Relaxed structures from a DFT study of one Cr atom on free-standing monolayer 1H-TaS2 with O in place of one S of the upper face

They can include metastable forms and reference structures, such as a clean host or a free molecule. Learned potentials proposed many of the starting structures, and made any amorphous part.

A slab (CrOS31Ta16), relaxed in rev-vdW-DF2:
49
Lattice="13.3021 0 0 -6.6511 11.52 0 0 0 17" pbc="T T F"
S -6.637 11.511 6.645
S 9.978 0.009 6.793
S 1.686 2.902 6.783
S 4.988 2.881 6.819
S 8.319 2.878 6.783
S 11.632 2.873 6.791
S -3.324 5.765 6.811
S -0.004 5.767 6.824
S 3.339 5.751 6.841
S 6.65 5.759 6.822
S -4.978 8.637 6.838
S -1.675 8.647 6.831
S 1.654 8.64 6.821
S 4.981 8.609 6.783
S -3.317 11.512 6.84
S -0.005 11.515 6.81
Ta 11.699 0.926 8.317
Ta 1.616 0.963 8.29
Ta 0.004 3.804 8.35
Ta 6.625 9.639 8.29
Ta 5.031 0.982 8.382
Ta 8.311 0.988 8.363
Ta 3.327 3.812 8.396
Ta 6.688 3.815 8.381
Ta 9.953 3.826 8.364
Ta -1.674 6.735 8.387
Ta 1.671 6.718 8.389
Ta 5.011 6.734 8.396
Ta 8.317 6.675 8.382
Ta -3.322 9.595 8.417
Ta -0.017 9.6 8.387
Ta 3.358 9.612 8.35
O 13.253 0.028 9.4
S 6.678 0.005 9.944
S 10.023 0.013 9.898
S 1.625 2.838 9.93
S 11.651 2.833 9.899
S -0.004 5.738 9.927
S 6.648 5.736 9.949
S 9.986 5.733 9.944
S 1.678 8.655 9.93
S 5.006 8.694 9.93
S 3.367 0.083 9.986
S 5.006 2.894 9.951
S 8.335 2.868 9.955
S 3.331 5.755 9.952
S -1.666 8.642 9.972
S 8.261 8.562 9.989
Cr -5.291 10.734 10.355

A slab (CrOS31Ta16, net moment 1 μB), relaxed in rev-vdW-DF2:
49
Lattice="13.3021 0 0 -6.6511 11.52 0 0 0 17" pbc="T T F"
Cr -4.963 10.546 6.54
S 13.11 0.111 6.863
S 6.686 0.032 7.246
S 3.476 0.108 7.161
S 1.682 2.911 7.159
S 3.345 5.747 7.213
S 9.965 5.712 7.247
S -0.011 5.766 7.227
S 8.295 8.454 7.155
S -1.631 8.622 7.184
S 1.65 8.649 7.224
S 4.971 8.609 7.157
S 9.929 0.05 7.259
S 5.024 2.909 7.283
S 8.316 2.88 7.293
S 11.571 2.895 7.255
S 6.644 5.713 7.288
Ta 1.569 0.958 8.646
Ta 6.606 9.68 8.643
Ta -3.321 9.593 8.706
Ta 11.715 0.917 8.755
Ta 5.049 0.985 8.833
Ta 0.008 3.802 8.754
Ta 3.31 3.841 8.796
Ta -1.701 6.718 8.779
Ta 1.699 6.706 8.77
Ta 4.976 6.736 8.796
Ta 8.325 6.662 8.833
Ta -0.016 9.631 8.779
Ta 3.36 9.607 8.755
Ta 8.287 0.985 8.868
Ta 6.678 3.818 8.888
Ta 9.946 3.846 8.867
O -6.608 11.494 9.629
S -5.039 8.728 10.249
S -3.425 11.519 10.247
S -1.627 2.819 10.345
S 1.641 2.803 10.301
S -0.005 5.751 10.312
S -1.68 8.65 10.314
S 1.666 8.65 10.316
S 5.045 8.699 10.302
S 3.396 11.518 10.342
S 4.945 2.878 10.403
S -3.314 5.787 10.414
S 3.324 5.759 10.368
S 6.632 5.797 10.398
S -0.019 11.494 10.415
S 8.336 2.869 10.46

A slab (CrOS31Ta16), relaxed in rev-vdW-DF2:
49
Lattice="13.3021 0 0 -6.6511 11.52 0 0 0 17" pbc="T T F"
S 4.291 8.262 6.474
S 6.242 11.012 6.453
S 9.872 0.054 6.834
S -4.603 8.689 6.758
S 6.705 6.095 6.949
S -1.597 2.881 7.007
S 3.148 5.532 7.047
S -3.277 5.785 7.019
S 1.405 8.554 6.986
S 6.583 0.051 7.086
S 8.318 2.976 7.054
S -0.022 5.707 7.1
S -1.585 8.676 7.109
S 4.988 2.893 7.18
S 3.248 0.079 7.323
S 1.656 2.757 7.374
Ta 6.356 8.718 7.425
Cr -5.45 10.672 7.948
Ta 11.721 0.864 8.311
Ta 3.162 9.585 8.283
Ta 4.787 6.519 8.49
Ta 8.303 0.976 8.551
Ta 10.024 3.89 8.595
Ta 6.645 3.962 8.632
Ta 1.606 6.715 8.647
Ta 8.476 6.798 8.585
Ta -0.027 3.882 8.747
Ta -1.65 6.698 8.662
Ta -3.092 9.553 8.73
Ta 0.033 9.691 8.683
Ta 5.061 1.009 8.797
Ta 3.395 3.836 8.815
O 0.22 0.383 9.131
Ta 2.017 1.189 9.262
S 5.037 8.699 9.546
S 7.915 9.026 9.607
S 3.493 11.47 9.909
S 11.645 2.696 10.098
S 8.372 2.925 10.124
S 6.666 5.935 10.094
S 1.768 8.676 10.121
S -3.337 5.788 10.21
S 6.818 0.062 10.262
S 5.152 2.968 10.311
S -0.012 5.8 10.269
S 3.306 5.832 10.268
S -1.573 8.604 10.309
S 1.614 3.117 10.547
S -3.061 11.487 10.541

A slab (CrOS31Ta16, net moment 2 μB), relaxed in rev-vdW-DF2:
49
Lattice="13.3021 0 0 -6.6511 11.52 0 0 0 17" pbc="T T F"
S 1.687 3.095 6.848
S 4.812 8.511 6.839
S -6.579 11.474 6.806
S 3.308 5.77 6.946
S -1.512 8.554 6.892
S 6.659 0.016 6.971
S 10.006 0.049 6.995
S 11.605 2.835 6.993
S 5.003 2.852 6.984
S 8.325 2.87 7.02
S 6.676 5.75 6.975
S 0.009 5.771 6.958
S 9.962 5.753 6.973
S 1.658 8.625 6.958
S -4.981 8.716 6.966
S -3.397 11.492 6.968
Ta 1.58 1.419 8.449
Ta 6.222 9.416 8.441
Cr -5.029 10.58 8.391
Ta 4.947 0.906 8.537
Ta -0.094 3.874 8.524
Ta 3.419 3.903 8.538
Ta -1.677 6.629 8.545
Ta 4.983 6.609 8.535
Ta 1.662 6.72 8.541
Ta 8.314 6.784 8.533
Ta -2.944 9.403 8.533
Ta 0.077 9.653 8.546
Ta 3.252 9.666 8.524
Ta 8.297 0.942 8.572
Ta 11.831 0.859 8.565
Ta 6.636 3.854 8.568
Ta 9.98 3.858 8.57
O -6.534 11.452 9.448
S -5.049 8.808 9.986
S -3.51 11.499 9.989
S 6.63 0.005 10.136
S 10.03 0.018 10.115
S 4.976 2.841 10.111
S 11.643 2.83 10.115
S 8.321 2.874 10.122
S 0.017 5.761 10.115
S 3.304 5.776 10.133
S 6.672 5.783 10.116
S 9.955 5.785 10.128
S 1.672 8.623 10.116
S 1.649 3.019 10.157
S -1.526 8.56 10.194
S 4.865 8.586 10.157

A slab (CrOS31Ta16, net moment 1 μB), relaxed in rev-vdW-DF2:
49
Lattice="13.3021 0 0 -6.6511 11.52 0 0 0 17" pbc="T T F"
S 6.616 11.501 6.368
S 1.688 2.933 6.521
S 8.283 8.616 6.543
S -3.273 11.517 6.541
S 6.655 0.014 6.597
S 9.963 0.02 6.597
S 5.003 2.896 6.593
S 8.311 2.889 6.614
S 11.599 2.874 6.555
S 9.955 5.747 6.577
S -0.002 5.78 6.577
S 3.344 5.757 6.592
S 6.652 5.757 6.627
S -1.649 8.637 6.561
S 1.661 8.648 6.589
S 5.001 8.625 6.571
Ta 1.606 0.944 7.923
Ta 11.731 0.944 8.079
Ta -0.024 3.808 8.087
Ta -1.703 6.712 8.133
Ta 1.684 6.707 8.143
Ta -3.36 9.56 8.089
Ta -0.018 9.61 8.145
Ta 3.357 9.595 8.133
Ta 6.669 9.674 8.067
Ta 5 0.997 8.152
Ta 8.301 0.985 8.176
Ta 3.346 3.829 8.151
Ta 6.656 3.831 8.196
Ta 9.978 3.854 8.169
Ta 4.987 6.727 8.173
Ta 8.336 6.728 8.166
O 0.042 0.012 9.147
S -3.42 11.505 9.645
S 10.048 0.015 9.678
S -1.631 2.828 9.691
S 1.613 2.815 9.663
S 4.971 2.879 9.747
S -0.012 5.743 9.67
S -3.324 5.764 9.739
S 3.32 5.753 9.727
S 6.658 5.781 9.734
S -1.687 8.645 9.688
S 1.667 8.651 9.697
S 5.041 8.704 9.694
S 8.275 8.703 9.692
S -0.014 11.518 9.728
S 8.334 2.885 9.75
Cr 1.158 0.664 10.632

A slab (CrOS31Ta16), relaxed in rev-vdW-DF2:
49
Lattice="13.3021 0 0 -6.6511 11.52 0 0 0 17" pbc="T T F"
S -0.003 0.014 6.644
S 3.353 0.005 6.785
S 6.649 0.011 6.839
S 9.948 0.001 6.784
S -1.66 2.89 6.842
S 1.659 2.886 6.841
S 4.982 2.874 6.823
S 8.303 2.873 6.83
S 0 5.747 6.835
S -3.327 5.761 6.815
S 3.321 5.756 6.808
S 6.644 5.771 6.786
S -1.657 8.628 6.826
S 1.659 8.624 6.823
S 4.998 8.641 6.786
S 8.301 8.641 6.785
Ta 1.639 0.907 8.292
Ta 11.66 0.914 8.29
Ta -3.351 9.606 8.35
Ta 6.651 9.659 8.315
Ta 4.967 0.958 8.395
Ta 8.347 0.954 8.397
Ta 0.006 3.836 8.421
Ta 3.36 3.867 8.383
Ta 6.64 3.892 8.38
Ta 9.937 3.861 8.382
Ta -1.657 6.688 8.389
Ta 1.667 6.688 8.391
Ta 5 6.716 8.366
Ta 8.284 6.715 8.364
Ta 0.011 9.603 8.389
Ta 3.351 9.603 8.353
O 6.649 11.465 9.398
S 5.005 2.884 9.946
S 8.282 2.884 9.941
S 9.951 5.782 9.941
S -1.682 8.644 9.927
S 1.681 8.64 9.933
S 5.024 8.679 9.908
S 8.277 8.679 9.905
S -3.382 11.503 9.927
S 3.382 11.5 9.932
S 6.647 0.005 9.953
S 1.759 2.862 9.992
S 11.538 2.871 9.987
S 0 5.754 9.976
S 3.345 5.778 9.952
S 6.645 5.788 9.954
Cr -0.009 1.572 10.356

A slab (CrOS31Ta16, net moment 3 μB), relaxed in rev-vdW-DF2:
49
Lattice="13.3021 0 0 -6.6511 11.52 0 0 0 17" pbc="T T F"
S 3.314 10.716 6.144
S 5.238 8.563 7.244
S 0.011 0.095 7.292
S 1.468 8.568 7.28
Ta 10.051 1.04 7.445
S -1.637 2.85 7.44
S 3.393 5.737 7.38
S -4.93 8.646 7.448
S 1.747 2.905 7.482
S 5.049 2.882 7.527
S 0.009 5.736 7.458
S 6.74 5.736 7.487
S 10.001 5.688 7.504
S -1.667 8.633 7.481
S 3.376 0.042 7.554
S 6.748 0.056 7.637
S 8.391 2.822 7.595
Ta 3.373 9.487 8.452
Ta 1.753 6.705 8.921
Ta 5.018 6.741 8.947
Ta 6.707 9.764 8.912
Ta 0.05 3.811 9.027
Ta 3.387 3.902 9.044
Ta -1.66 6.69 9.041
Ta -0.02 9.598 9.022
Ta 1.602 0.983 9.05
Ta 5.011 1.024 9.142
Cr 12.085 1.159 9.057
Ta 6.679 3.876 9.111
Ta 8.395 6.737 9.06
Ta -3.328 9.582 9.063
Ta 10.099 3.871 9.157
Ta 8.067 1.177 9.499
S 10.17 0.038 9.711
O -6.546 11.511 9.991
S 1.827 8.744 10.349
S 4.956 8.805 10.326
S 0.09 5.799 10.541
S 3.278 0.025 10.619
S -1.505 2.813 10.647
S 1.735 2.911 10.599
S 3.371 5.854 10.56
S 6.654 5.861 10.594
S -1.631 8.629 10.602
S 8.251 8.723 10.579
S 4.993 2.95 10.673
S -3.279 5.785 10.668
S -0.098 11.402 10.796
S 8.368 3.059 10.856

A slab (CrOS31Ta16), relaxed in rev-vdW-DF2:
49
Lattice="13.3021 0 0 -6.6511 11.52 0 0 0 17" pbc="T T F"
S 2.645 11.112 6.473
S 6.001 11.419 6.453
S -1.43 3.192 6.75
S 4.976 8.526 6.836
S 8.626 2.764 6.945
S 6.734 5.72 7.048
S -3.285 5.795 7.013
S 1.464 8.465 6.98
S -4.955 8.704 7.002
S -0.288 11.486 7.041
S 3.33 5.685 7.088
S 0.066 5.812 7.101
S -1.721 8.652 7.098
S 4.996 2.874 7.18
S 1.692 2.778 7.322
S 3.215 0.061 7.372
Ta 10.727 1.151 7.416
Cr -0.134 1.466 7.947
Ta 3.223 9.476 8.285
Ta 6.607 9.71 8.312
Ta 8.042 0.886 8.487
Ta 6.744 3.778 8.63
Ta 10.125 3.948 8.578
Ta 5.007 6.697 8.551
Ta 8.374 6.739 8.589
Ta -0.03 9.553 8.642
Ta 0.069 4.071 8.722
Ta -1.674 6.742 8.657
Ta 1.741 6.711 8.682
Ta -3.302 9.563 8.744
Ta 5.027 1.017 8.812
Ta 3.402 3.893 8.793
O -6.208 11.517 9.124
Ta 2.039 1.151 9.261
S 10.056 0.019 9.543
S 11.772 2.347 9.605
S 5.022 8.809 9.91
S 8.471 2.811 10.083
S 6.719 5.792 10.123
S 1.745 8.717 10.121
S 8.157 8.743 10.094
S -3.311 5.741 10.204
S 5.14 2.978 10.308
S 0.005 5.855 10.306
S 3.453 5.881 10.256
S -1.634 8.613 10.263
S 0.056 11.473 10.268
S 1.76 3.129 10.532
S -3.144 11.362 10.547

A slab (CrOS31Ta16, net moment 2 μB), relaxed in rev-vdW-DF2:
49
Lattice="13.3021 0 0 -6.6511 11.52 0 0 0 17" pbc="T T F"
S 6.061 11.064 6.398
S -1.375 2.778 6.916
S 9.79 0 7.022
S 4.89 8.464 7.035
S -4.973 8.626 6.983
S 8.322 2.892 7.142
S 6.681 5.74 7.146
S 9.993 5.69 7.06
S 1.585 8.6 7.123
S -1.694 8.652 7.104
S 6.517 0.059 7.164
S 4.975 2.886 7.242
S 3.34 5.701 7.206
S 0.032 5.752 7.156
S 2.997 0.119 7.305
Cr 0.51 1.193 7.28
S 1.786 3.001 7.337
Ta 11.547 0.887 8.445
Ta 6.602 9.649 8.355
Ta 10.09 3.776 8.629
Ta -1.706 6.689 8.645
Ta 8.376 6.727 8.63
Ta 3.309 9.593 8.6
Ta 8.257 0.97 8.692
Ta 6.655 3.838 8.744
Ta 1.694 6.704 8.731
Ta 5.011 6.67 8.72
Ta -3.359 9.584 8.663
Ta -0.043 9.654 8.676
Ta 4.921 1.024 8.826
Ta -0.023 3.872 8.76
Ta 3.454 3.896 8.908
O 0.152 0.111 9.02
Ta 1.922 1.256 9.298
S 5.076 8.749 10.102
S 8.202 8.754 10.113
S 11.684 2.705 10.19
S 8.418 2.895 10.228
S 9.977 5.699 10.202
S -1.68 8.613 10.21
S 1.654 8.686 10.212
S 3.401 11.478 10.164
S 6.652 0.002 10.293
S -0.033 5.817 10.267
S 6.75 5.816 10.252
S 5.1 2.897 10.422
S 3.366 5.882 10.371
S -3.272 11.347 10.492
S 1.646 3.154 10.602

A slab (CrOS31Ta16, net moment 2 μB), relaxed in rev-vdW-DF2:
49
Lattice="13.3021 0 0 -6.6511 11.52 0 0 0 17" pbc="T T F"
S 12.771 0.307 6.276
S -1.63 3.037 7.257
S 3.206 11.413 7.257
S 8.281 2.899 7.372
S -3.35 5.811 7.435
S 0.009 5.799 7.445
S 1.633 8.613 7.445
S -5.012 8.745 7.436
S -3.428 11.487 7.436
S -0.057 11.515 7.434
S 1.704 2.839 7.549
S 4.973 2.873 7.489
S 6.65 5.777 7.489
S 5.045 8.625 7.55
S -1.707 8.665 7.459
Cr -5.692 10.966 7.482
S 3.347 5.747 7.567
Ta 11.647 0.956 8.507
Ta 8.319 0.976 8.91
Ta 9.966 3.827 8.91
Ta 4.988 0.967 9.049
Ta 6.66 3.834 9.023
Ta 0.014 3.862 8.966
Ta 8.307 6.717 9.049
Ta -1.674 6.752 9.012
Ta -0.033 9.594 9.012
Ta 3.314 9.577 8.966
Ta 3.381 3.801 9.127
Ta 1.642 6.732 9.059
Ta 5.049 6.692 9.127
Ta -3.313 9.592 9.079
Ta 1.858 0.99 9.248
Ta 6.723 9.416 9.249
O -0.002 0.001 9.275
S 10.147 0.054 10.333
S 11.678 2.706 10.333
S 6.721 0.017 10.542
S 8.381 2.841 10.517
S 9.996 5.691 10.542
S 5.06 2.85 10.642
S -0.026 5.74 10.576
S 6.713 5.712 10.642
S 3.319 5.764 10.642
S -1.647 8.631 10.615
S 1.667 8.672 10.577
S 1.588 2.939 10.676
S -4.92 8.592 10.724
S 4.9 8.675 10.676
S -3.25 11.485 10.724

A slab (CrOS31Ta16, net moment 2 μB), relaxed in rev-vdW-DF2:
49
Lattice="13.3021 0 0 -6.6511 11.52 0 0 0 17" pbc="T T F"
S 1.611 3.104 6.796
S -3.171 11.369 6.79
S 13.296 0 6.934
S 5.034 2.905 6.91
S 9.993 0.017 7.038
S 8.356 2.901 7.027
S -0.027 5.797 7.032
S 3.339 5.809 6.957
S 6.686 5.793 7.02
S -1.654 8.593 7.034
S 1.65 8.638 7.033
S 5.016 8.646 7.031
S 0.045 11.51 6.955
S 11.634 2.852 7.061
S 9.963 5.763 7.051
S 8.287 8.655 7.056
Ta 1.889 1.098 8.024
Ta 5.018 0.987 8.465
Ta 3.379 3.849 8.466
Ta 11.689 0.894 8.622
Ta 8.285 0.976 8.567
Ta 6.629 3.84 8.556
Ta -0.025 3.861 8.558
Ta 9.982 3.859 8.625
Ta -1.682 6.692 8.626
Ta 1.696 6.685 8.577
Ta 4.984 6.688 8.57
Ta 8.313 6.72 8.623
Ta -3.315 9.585 8.555
Ta -0.024 9.641 8.572
Ta 3.34 9.593 8.57
Ta 6.62 9.661 8.616
O 6.228 11.274 9.88
S 3.289 0.06 10.025
S 1.691 2.828 10.023
S 6.61 0.032 10.119
S 9.93 -0.001 10.134
S 4.971 2.867 10.075
S 8.303 2.883 10.141
S 3.331 5.712 10.124
S 6.645 5.755 10.149
S 1.636 8.633 10.118
S 4.969 8.608 10.141
S -1.673 8.652 10.149
Cr 1.078 0.629 10.21
S -1.629 2.841 10.17
S 0.012 5.752 10.156
S 9.962 5.764 10.203
S -5.004 8.696 10.168

A slab (CrOS31Ta16, net moment 3 μB), relaxed in rev-vdW-DF2:
49
Lattice="13.3021 0 0 -6.6511 11.52 0 0 0 17" pbc="T T F"
S -3.321 10.717 6.138
S 8.063 8.564 7.241
S -0.021 0.092 7.288
S -1.473 8.563 7.274
Ta 3.265 1.038 7.441
S 1.644 2.842 7.43
S 9.91 5.734 7.377
S 9.928 0.038 7.545
S 8.25 2.873 7.522
S 11.555 2.906 7.472
S -0.011 5.732 7.453
S 3.303 5.684 7.502
S 6.561 5.732 7.487
S 1.665 8.628 7.472
S 4.926 8.649 7.452
S 6.536 0.047 7.639
S 4.915 2.819 7.602
Ta -3.37 9.479 8.451
Ta -1.75 6.704 8.919
Ta 8.287 6.739 8.942
Ta 6.603 9.76 8.912
Ta 11.697 0.993 9.044
Cr 1.215 1.151 9.039
Ta -0.042 3.803 9.018
Ta 9.903 3.895 9.035
Ta 1.661 6.685 9.036
Ta 0.023 9.584 9.02
Ta 8.285 1.004 9.131
Ta 6.624 3.87 9.111
Ta 4.918 6.74 9.058
Ta 3.309 9.582 9.06
Ta 3.206 3.871 9.153
Ta 5.242 1.171 9.516
S 3.131 0.039 9.7
O 6.532 11.506 9.981
S -1.83 8.741 10.35
S -4.957 8.798 10.326
S -0.093 5.79 10.533
S 10.024 0.022 10.614
S 1.506 2.802 10.637
S 11.566 2.914 10.591
S -3.37 5.847 10.553
S 6.647 5.856 10.591
S 1.628 8.62 10.605
S 5.041 8.727 10.572
S 8.309 2.936 10.665
S 3.276 5.782 10.662
S 0.097 11.391 10.803
S 4.93 3.059 10.862

A slab (CrOS31Ta16), relaxed in rev-vdW-DF2:
49
Lattice="13.3021 0 0 -6.6511 11.52 0 0 0 17" pbc="T T F"
S -2.65 11.11 6.472
S -6.001 11.421 6.451
S 1.427 3.194 6.756
S 8.316 8.524 6.83
S 4.664 2.765 6.951
S 3.28 5.795 7.021
S -1.464 8.463 6.982
S 4.951 8.703 7.004
S 0.286 11.481 7.042
S 6.563 5.719 7.055
S 9.964 5.68 7.093
S -0.072 5.811 7.109
S 1.718 8.649 7.101
S 8.303 2.874 7.181
S 11.603 2.777 7.325
S 10.085 0.059 7.375
Ta 2.573 1.148 7.425
Cr 0.13 1.472 7.938
Ta -3.231 9.467 8.279
Ta 6.693 9.72 8.308
Ta 5.264 0.885 8.486
Ta 6.55 3.774 8.632
Ta 3.168 3.948 8.587
Ta 4.926 6.745 8.594
Ta 8.303 6.711 8.556
Ta 0.031 9.55 8.647
Ta -0.076 4.07 8.731
Ta -1.753 6.712 8.685
Ta 1.671 6.74 8.664
Ta 3.299 9.56 8.747
Ta 8.276 1.019 8.812
Ta 9.896 3.887 8.797
O 12.859 0.006 9.124
Ta 11.261 1.152 9.264
S 3.248 0.016 9.542
S 1.526 2.341 9.606
S -5.033 8.816 9.911
S 4.826 2.809 10.09
S 6.578 5.789 10.125
S -1.752 8.721 10.121
S 5.142 8.746 10.098
S 3.308 5.744 10.209
S 8.156 2.977 10.31
S -0.014 5.858 10.313
S 9.84 5.877 10.261
S 1.632 8.614 10.269
S -0.059 11.472 10.269
S -1.764 3.126 10.54
S 3.139 11.367 10.55

A slab (CrOS31Ta16), relaxed in rev-vdW-DF2:
49
Lattice="13.3021 0 0 -6.6511 11.52 0 0 0 17" pbc="T T F"
Cr -0.011 1.956 6.542
S 6.658 11.302 6.848
S 3.36 -0.001 7.149
S 9.943 -0.001 7.147
S 1.835 2.953 7.14
S 11.46 2.965 7.147
S 6.647 0.025 7.216
S 0 5.803 7.172
S 3.373 5.776 7.241
S -1.667 8.633 7.221
S 1.667 8.626 7.214
S 5.007 8.582 7.241
S 8.291 8.58 7.24
S 5.026 2.903 7.286
S 8.261 2.901 7.292
S 6.643 5.769 7.284
S 9.924 5.785 7.252
Ta 1.615 0.874 8.637
Ta 11.688 0.881 8.636
Ta 0.005 3.852 8.696
Ta -3.359 9.624 8.746
Ta 3.354 9.62 8.746
Ta 6.653 9.681 8.742
Ta 4.972 0.946 8.79
Ta 8.337 0.936 8.789
Ta 3.359 3.882 8.833
Ta 9.932 3.882 8.832
Ta -1.671 6.683 8.771
Ta 1.685 6.683 8.771
Ta 0.013 9.62 8.762
Ta 6.644 3.892 8.885
Ta 4.992 6.705 8.86
Ta 8.285 6.702 8.86
O -0.004 0.053 9.617
S -1.611 2.797 10.237
S 1.606 2.795 10.242
S 3.244 0.021 10.295
S 10.059 0.019 10.295
S -0.001 5.743 10.31
S -1.677 8.648 10.304
S 1.677 8.641 10.311
S -5.026 8.714 10.342
S 5.022 8.716 10.341
S 6.647 0.004 10.35
S 4.96 2.849 10.394
S 8.327 2.847 10.388
S -3.304 5.773 10.399
S 3.296 5.764 10.409
S 6.642 5.795 10.458

A slab (CrOS31Ta16, net moment 3 μB), relaxed in rev-vdW-DF2:
49
Lattice="13.3021 0 0 -6.6511 11.52 0 0 0 17" pbc="T T F"
S 6.494 11.434 6.714
S 1.686 3.084 6.793
S -3.138 11.444 6.79
S 9.952 0.025 6.921
S -0.027 5.755 6.939
S 9.963 5.758 6.947
S -1.683 8.623 6.937
S 4.995 8.609 6.918
S 6.666 0.034 6.956
S 4.992 2.882 6.991
S 8.323 2.89 6.96
S 11.641 2.872 6.961
S 3.36 5.759 6.959
S 6.661 5.767 6.958
S 1.646 8.637 6.966
S -4.994 8.653 6.958
Cr 1.664 0.963 7.343
Ta 4.967 0.923 8.525
Ta 11.678 0.904 8.464
Ta 8.328 0.978 8.518
Ta 0.043 3.826 8.502
Ta 3.286 3.837 8.525
Ta 6.69 3.867 8.54
Ta 9.961 3.861 8.529
Ta -1.678 6.715 8.501
Ta 1.658 6.658 8.499
Ta 5.011 6.724 8.517
Ta 8.319 6.702 8.528
Ta -0.061 9.629 8.498
Ta 3.363 9.618 8.47
Ta -3.315 9.654 8.5
Ta 6.624 9.661 8.46
Ta 1.449 0.835 9.68
O 6.422 11.389 9.678
S 10.006 0.004 10.047
S 1.662 8.648 10.009
S 5.005 8.667 10.047
S 6.673 0.015 10.074
S -1.622 2.813 10.055
S 4.984 2.876 10.073
S 8.333 2.876 10.101
S -3.32 5.771 10.098
S -0.029 5.758 10.058
S 3.347 5.776 10.071
S 6.654 5.784 10.102
S -1.682 8.62 10.059
S -5.026 8.719 10.054
S 1.658 3.099 10.282
S -3.136 11.413 10.286

A slab (CrOS31Ta16, net moment 1 μB), relaxed in rev-vdW-DF2:
49
Lattice="13.3021 0 0 -6.6511 11.52 0 0 0 17" pbc="T T F"
Cr 1.741 1.005 6.24
S 6.606 11.493 7.331
S 8.282 8.608 7.549
S 3.354 0.002 7.586
S 6.647 0.01 7.59
S 9.962 0.023 7.598
S 1.68 2.907 7.586
S 4.991 2.888 7.598
S 8.308 2.89 7.614
S 11.593 2.871 7.556
S 9.948 5.749 7.567
S -0.014 5.766 7.587
S 3.333 5.755 7.589
S 6.653 5.755 7.616
S -1.671 8.629 7.583
S 1.649 8.637 7.583
S 5.001 8.621 7.59
Ta 1.552 0.895 9.143
Ta 11.724 0.957 9.106
Ta -0.06 3.812 9.125
Ta -1.718 6.69 9.144
Ta 1.673 6.7 9.144
Ta -3.384 9.558 9.125
Ta -0.019 9.609 9.144
Ta 3.337 9.598 9.133
Ta 6.69 9.666 9.1
Ta 5.015 0.995 9.175
Ta 8.286 0.974 9.172
Ta 3.361 3.848 9.179
Ta 6.643 3.833 9.188
Ta 9.983 3.866 9.165
Ta 4.984 6.7 9.171
Ta 8.333 6.72 9.164
O 6.608 11.497 10.076
S 10.029 0.009 10.681
S 1.629 2.837 10.661
S 11.637 2.818 10.707
S 8.327 2.882 10.736
S -0.01 5.75 10.687
S 3.31 5.767 10.739
S 6.655 5.776 10.733
S 9.967 5.761 10.749
S -1.684 8.642 10.691
S 1.658 8.642 10.695
S 5.023 8.689 10.686
S 8.257 8.677 10.711
S -3.381 11.515 10.657
S -0.007 11.505 10.737
S 4.972 2.876 10.76

A slab (CrOS31Ta16, net moment 3 μB), relaxed in rev-vdW-DF2:
49
Lattice="13.3021 0 0 -6.6511 11.52 0 0 0 17" pbc="T T F"
S 0.024 0.357 6.711
S -4.66 8.46 6.785
S 4.709 8.463 6.791
S 3.359 0.038 7.106
S 6.672 0.028 7.128
S 9.991 0.042 7.112
S -1.677 2.922 7.118
S 1.725 2.922 7.116
S 5.01 2.894 7.138
S 8.343 2.895 7.144
S -3.292 5.724 7.131
S 3.34 5.724 7.134
S 6.677 5.76 7.131
S -1.599 8.679 7.115
S 1.646 8.68 7.115
S 0.022 5.783 7.163
Ta 6.677 9.617 7.237
Ta 1.622 0.949 8.622
Ta 11.738 0.949 8.625
Ta 8.366 6.781 8.649
Ta -3.339 9.592 8.628
Ta 3.382 9.596 8.629
Ta 5.042 0.992 8.708
Ta 8.297 0.988 8.71
Ta 0.029 3.814 8.67
Ta 3.366 3.84 8.715
Ta 6.673 3.814 8.716
Ta 9.994 3.843 8.718
Ta -1.691 6.777 8.683
Ta 1.74 6.777 8.684
Ta 4.991 6.777 8.65
Ta 0.025 9.632 8.698
Cr 6.677 9.866 9.566
O 0.025 0.196 9.681
S 3.272 0.007 10.2
S 10.075 0.012 10.199
S -1.629 2.843 10.235
S 1.676 2.843 10.234
S -3.328 5.779 10.249
S 0.021 5.774 10.203
S 3.373 5.777 10.247
S 6.677 5.82 10.208
S -1.66 8.694 10.235
S 1.706 8.693 10.236
S 6.67 0.009 10.285
S 5.002 2.891 10.289
S 8.347 2.893 10.288
S -4.903 8.636 10.27
S 4.951 8.64 10.267

A slab (CrOS31Ta16, net moment 2 μB), relaxed in rev-vdW-DF2:
49
Lattice="13.3021 0 0 -6.6511 11.52 0 0 0 17" pbc="T T F"
S 6.649 10.925 6.275
S -4.835 8.597 7.251
S 4.845 8.59 7.256
S -1.581 2.817 7.434
S 1.594 2.818 7.442
S -3.295 5.717 7.441
S 3.298 5.717 7.434
S 6.659 5.733 7.393
S 1.625 8.635 7.438
Cr 0.007 1.13 7.473
S 4.973 2.866 7.492
S 8.333 2.876 7.506
S 0.008 5.718 7.465
S -1.618 8.636 7.451
S 6.653 0.028 7.561
S 3.312 0.057 7.555
S 9.998 0.055 7.551
Ta 6.657 9.597 8.504
Ta 4.994 6.72 8.921
Ta 8.315 6.735 8.922
Ta 6.635 3.857 9.031
Ta -1.64 6.698 9.014
Ta 1.656 6.707 9.012
Ta -3.293 9.593 8.973
Ta 3.301 9.595 8.967
Ta 4.998 1.021 9.128
Ta 8.318 1.014 9.128
Ta 9.984 3.835 9.053
Ta -0.001 3.863 9.079
Ta 3.348 3.852 9.056
Ta 0.019 9.578 9.061
O 0.01 0.002 9.248
Ta 1.791 1.117 9.25
Ta 11.525 1.116 9.242
S 5.127 8.77 10.337
S 8.182 8.78 10.346
S 6.659 5.845 10.518
S 9.932 5.814 10.547
S 8.31 2.958 10.635
S 0.009 5.785 10.611
S 3.375 5.817 10.556
S -1.684 8.638 10.579
S 1.697 8.633 10.585
S -1.663 2.96 10.725
S 1.676 2.971 10.72
S 4.997 2.951 10.651
S -3.311 11.43 10.677
S 3.323 11.428 10.671
S 0.003 11.514 10.651
